Relaxed structures: P3m1 CuScS2(11-20) on P3121 BaZnO2(10-10)

1 cell of CuScS2(11-20) on 1 of BaZnO2(10-10), with [0001] along [1-210]; the film is strained by +3.9% and −2.0% in the plane and −0.6% along its normal. The learned potential PET-MAD placed the film on the substrate, for up to three pairs of terminations. DFT then relaxed up to 6 Å on each side of the interface, with the rest of the substrate held and the rest of the film rigid, and the same atoms of each slab alone.

The interface (12 Ba, 12 Cu, 24 O, 24 S, 12 Sc and 12 Zn atoms), relaxed in r2SCAN+rVV10:
96
Lattice="5.8628 0 0 0 6.7012 0 0 0 56" pbc="T T F"
Ba 0.974 6.277 7.213
O 4.53 0.009 7.697
O 2.1 4.282 8.197
Ba 3.741 2.219 8.839
Zn 3.482 5.579 8.798
O 2.033 0.324 9.416
O 4.239 4.763 10.379
Ba 1.034 4.463 10.597
Zn 1.183 1.115 10.937
O 5.344 1.979 10.96
O 2.438 2.486 11.734
Zn 4.152 3.363 11.796
Ba 3.942 0.011 12.156
O 1.313 6.441 12.405
O 5.044 4.189 13.279
Ba 0.904 2.234 13.911
Zn 0.501 5.584 13.911
O 5.044 0.278 14.543
O 1.328 4.746 15.424
Ba 3.945 4.467 15.667
Zn 4.147 1.117 16.016
O 2.423 1.955 16.056
O 5.354 2.512 16.843
Zn 1.215 3.351 16.883
Ba 1.014 0 17.233
O 4.259 6.423 17.475
O 2.112 4.189 18.356
Ba 3.836 2.234 18.988
Zn 3.432 5.584 18.988
O 2.112 0.278 19.62
O 4.259 4.746 20.502
Ba 1.014 4.467 20.744
Zn 1.215 1.117 21.093
O 5.354 1.955 21.134
O 2.427 2.494 21.912
Zn 4.142 3.348 21.968
Ba 3.946 0.024 22.256
O 1.325 6.414 22.537
O 4.965 4.181 23.466
Zn 0.452 5.581 24.022
Ba 0.983 2.151 24.16
O 5.038 0.288 24.692
O 1.366 4.499 25.288
Ba 3.756 4.896 25.68
Zn 4.536 1.151 26.383
O 2.701 0.777 26.486
O 0.105 2.279 26.86
Zn 0.849 4.115 27.067
Sc 1.531 1.251 27.922
S 5.647 5.899 28.173
S 2.687 3.519 28.363
Cu 4.692 4.088 29.1
S 2.64 0.216 30.077
Cu 4.879 0.295 30.196
S 5.745 2.445 30.153
Sc 1.381 4.726 30.209
Cu 4.94 3.646 31.95
Sc 1.374 1.389 31.97
S 2.692 3.592 32.017
S 5.704 5.839 32
S 2.686 0.259 33.843
Cu 4.933 0.299 33.843
S 5.707 2.494 33.845
Sc 1.379 4.753 33.845
Sc 1.379 1.403 35.697
S 2.686 3.61 35.695
Cu 4.933 3.649 35.695
S 5.707 5.845 35.696
S 2.686 0.259 37.547
Cu 4.933 0.299 37.547
S 5.707 2.494 37.548
Sc 1.379 4.753 37.548
Sc 1.379 1.403 39.4
S 2.686 3.61 39.398
Cu 4.933 3.649 39.399
S 5.707 5.845 39.4
S 2.686 0.259 41.25
Cu 4.933 0.299 41.25
S 5.707 2.494 41.252
Sc 1.379 4.753 41.252
Sc 1.379 1.403 43.104
S 2.686 3.61 43.102
Cu 4.933 3.649 43.102
S 5.707 5.845 43.104
Cu 4.9 0.332 44.935
S 5.741 2.494 44.934
Sc 1.369 4.745 44.886
S 2.657 0.249 44.964
S 2.721 3.542 46.717
Cu 4.962 3.603 46.823
S 5.665 5.87 46.816
Sc 1.421 1.324 46.986
Cu 4.618 0.752 48.155
Sc 1.356 4.685 48.342
S 5.827 2.599 48.69
S 2.619 0.044 48.792

The strained slab of P3m1 CuScS2(11-20) alone (12 Cu, 24 S and 12 Sc atoms), relaxed in r2SCAN+rVV10:
48
Lattice="5.8628 0 0 0 6.7012 0 0 0 34.56" pbc="T T F"
S 2.625 3.405 6.975
S 5.829 5.95 7.071
Sc 1.354 1.343 7.414
Cu 4.634 4.12 7.592
Sc 1.422 4.685 8.785
Cu 4.965 0.273 8.92
S 5.667 2.524 8.94
S 2.726 0.211 9.039
S 2.671 3.604 10.794
Cu 4.918 3.691 10.826
S 5.738 5.852 10.816
Sc 1.364 1.406 10.875
S 2.693 0.266 12.653
Cu 4.94 0.305 12.653
S 5.714 2.501 12.654
Sc 1.386 4.76 12.654
Sc 1.386 1.409 14.506
S 2.693 3.616 14.505
Cu 4.94 3.656 14.505
S 5.714 5.851 14.506
S 2.693 0.266 16.357
Cu 4.94 0.305 16.357
S 5.714 2.501 16.358
Sc 1.386 4.76 16.358
Sc 1.386 1.409 18.21
S 2.693 3.616 18.208
Cu 4.94 3.656 18.208
S 5.714 5.851 18.21
S 2.693 0.266 20.06
Cu 4.94 0.305 20.06
S 5.714 2.501 20.062
Sc 1.386 4.76 20.062
Sc 1.386 1.409 21.913
S 2.693 3.616 21.912
Cu 4.94 3.656 21.912
S 5.714 5.851 21.913
Cu 4.907 0.338 23.745
S 5.748 2.501 23.743
Sc 1.377 4.752 23.695
S 2.664 0.256 23.773
S 2.728 3.549 25.527
Cu 4.969 3.609 25.633
S 5.672 5.876 25.626
Sc 1.428 1.33 25.795
Cu 4.626 0.758 26.965
Sc 1.363 4.691 27.152
S 5.835 2.605 27.5
S 2.626 0.051 27.602

The interface (12 Ba, 12 Cu, 24 O, 24 S, 12 Sc and 12 Zn atoms), relaxed in r2SCAN+rVV10:
96
Lattice="5.8628 0 0 0 6.7012 0 0 0 56" pbc="T T F"
Ba 0.861 4.152 7.253
O 4.23 4.737 7.292
O 5.412 1.936 7.952
Zn 1.092 1.004 8.222
Zn 4.059 3.288 8.526
O 2.418 2.29 8.71
Ba 3.96 6.571 8.92
O 1.3 6.035 9.032
O 4.948 4.135 10.167
Zn 0.445 5.524 10.721
Ba 0.842 2.341 10.859
O 5.129 0.277 11.413
O 1.328 4.746 12.267
Ba 3.945 4.467 12.509
Zn 4.147 1.117 12.858
O 2.423 1.955 12.899
O 5.354 2.512 13.685
Zn 1.215 3.351 13.726
Ba 1.014 0 14.075
O 4.259 6.423 14.317
O 2.112 4.189 15.198
Ba 3.836 2.234 15.83
Zn 3.432 5.584 15.83
O 2.112 0.278 16.463
O 4.259 4.746 17.344
Ba 1.014 4.467 17.586
Zn 1.215 1.117 17.935
O 5.354 1.955 17.976
O 2.423 2.512 18.762
Zn 4.147 3.351 18.803
Ba 3.945 0 19.152
O 1.328 6.423 19.395
O 5.044 4.189 20.276
Ba 0.904 2.234 20.908
Zn 0.501 5.584 20.908
O 5.072 0.26 21.618
O 1.332 4.695 22.383
Ba 3.975 4.49 22.708
O 2.436 1.88 23.002
Zn 4.181 1.131 23.086
O 5.402 2.531 23.893
Zn 1.288 3.303 23.869
Ba 1.025 6.667 24.165
O 4.358 6.509 24.623
O 2.513 4.141 25.057
Zn 3.328 5.607 25.97
Ba 3.991 2.318 26.074
O 2.158 0.423 26.509
S 0.682 2.565 28.241
S 3.512 4.883 28.214
Sc 2 0.322 28.387
Cu 5.513 4.38 28.936
Sc 2.166 3.641 30.043
S 3.482 1.464 30.061
Cu 5.722 1.485 30.088
S 0.601 5.938 30.192
S 3.48 4.793 31.947
Sc 2.204 0.3 31.992
S 0.68 2.553 31.981
Cu 5.724 4.703 32.005
S 3.516 1.441 33.813
Cu 5.763 1.402 33.813
Sc 2.209 3.649 33.814
S 0.674 5.908 33.814
Sc 2.209 0.298 35.666
S 0.674 2.557 35.666
S 3.516 4.792 35.665
Cu 5.763 4.753 35.665
S 3.516 1.441 37.516
Cu 5.763 1.402 37.517
Sc 2.209 3.649 37.518
S 0.674 5.908 37.518
Sc 2.209 0.298 39.37
S 0.674 2.557 39.37
S 3.516 4.792 39.368
Cu 5.763 4.753 39.368
S 3.516 1.441 41.22
Cu 5.763 1.402 41.22
Sc 2.209 3.649 41.222
S 0.674 5.908 41.221
Sc 2.209 0.298 43.073
S 0.674 2.557 43.073
S 3.516 4.792 43.072
Cu 5.763 4.753 43.072
Cu 5.73 1.369 44.905
S 3.487 1.452 44.933
Sc 2.2 3.657 44.855
S 0.708 5.908 44.903
S 3.551 4.86 46.687
S 0.632 2.532 46.786
Cu 5.792 4.799 46.793
Sc 2.251 0.377 46.955
Cu 5.449 0.949 48.125
Sc 2.186 3.717 48.312
S 0.795 5.803 48.66
S 3.449 1.657 48.762

The interface (12 Ba, 12 Cu, 24 O, 24 S, 12 Sc and 12 Zn atoms), relaxed in r2SCAN+rVV10:
96
Lattice="5.8628 0 0 0 6.7012 0 0 0 56" pbc="T T F"
O 5.218 1.656 7.088
Zn 1.134 1.402 7.364
Zn 4.291 2.989 8.02
O 2.515 2.436 8.066
Ba 3.896 6.457 8.186
O 1.398 6.549 8.579
O 4.978 4.204 9.277
Zn 0.502 5.571 9.917
Ba 0.913 2.254 10.125
O 4.96 0.233 10.608
O 1.249 4.733 11.504
Ba 3.94 4.493 11.73
Zn 4.146 1.11 12.103
O 2.423 1.955 12.166
O 5.354 2.512 12.952
Zn 1.215 3.351 12.993
Ba 1.014 0 13.342
O 4.259 6.423 13.585
O 2.112 4.189 14.466
Ba 3.836 2.234 15.098
Zn 3.432 5.584 15.098
O 2.112 0.278 15.73
O 4.259 4.746 16.611
Ba 1.014 4.467 16.854
Zn 1.215 1.117 17.203
O 5.354 1.955 17.243
O 2.423 2.512 18.029
Zn 4.147 3.351 18.07
Ba 3.945 0 18.419
O 1.328 6.423 18.662
O 5.044 4.189 19.543
Ba 0.904 2.234 20.175
Zn 0.501 5.584 20.175
O 5.044 0.278 20.807
O 1.315 4.67 21.658
Ba 3.963 4.385 21.93
Zn 4.182 1.093 22.344
O 2.469 1.963 22.303
O 5.351 2.47 23.217
Zn 1.207 3.316 23.161
Ba 1.058 0.02 23.335
O 4.382 6.317 23.706
O 2.104 4.124 24.644
Zn 3.405 5.573 25.141
Ba 3.703 2.167 25.485
O 2.106 0.237 25.679
O 4.158 4.672 26.727
Ba 0.829 5.133 26.708
S 4.968 0.56 28.427
S 2.234 2.848 28.391
Sc 3.702 4.935 28.567
Cu 0.258 2.299 29.166
Sc 3.467 1.623 30.194
S 2.183 6.122 30.224
S 5.099 3.918 30.347
Cu 5.81 6.17 30.275
S 2.196 2.781 32.134
S 4.989 0.536 32.155
Cu 5.816 2.683 32.177
Sc 3.469 4.988 32.157
Sc 3.468 1.632 33.985
S 5.003 3.891 33.985
S 2.161 6.126 33.984
Cu 5.777 6.086 33.984
S 5.003 0.54 35.837
Cu 5.777 2.736 35.836
S 2.161 2.775 35.835
Sc 3.468 4.982 35.837
Sc 3.468 1.632 37.689
S 5.003 3.891 37.689
S 2.161 6.126 37.687
Cu 5.777 6.086 37.687
S 5.003 0.54 39.54
Cu 5.777 2.736 39.539
S 2.161 2.775 39.539
Sc 3.468 4.982 39.54
Sc 3.468 1.632 41.392
S 5.003 3.891 41.392
S 2.161 6.126 41.391
Cu 5.777 6.086 41.391
S 5.003 0.54 43.244
Cu 5.777 2.736 43.243
S 2.161 2.775 43.243
Sc 3.468 4.982 43.244
Sc 3.478 1.64 45.026
S 4.969 3.891 45.074
S 2.19 6.136 45.104
Cu 5.81 6.053 45.075
S 2.126 2.843 46.858
S 5.045 0.515 46.957
Cu 5.748 2.782 46.964
Sc 3.427 5.061 47.126
Cu 0.229 5.633 48.296
Sc 3.491 1.7 48.483
S 4.883 3.787 48.831
S 2.228 6.341 48.933
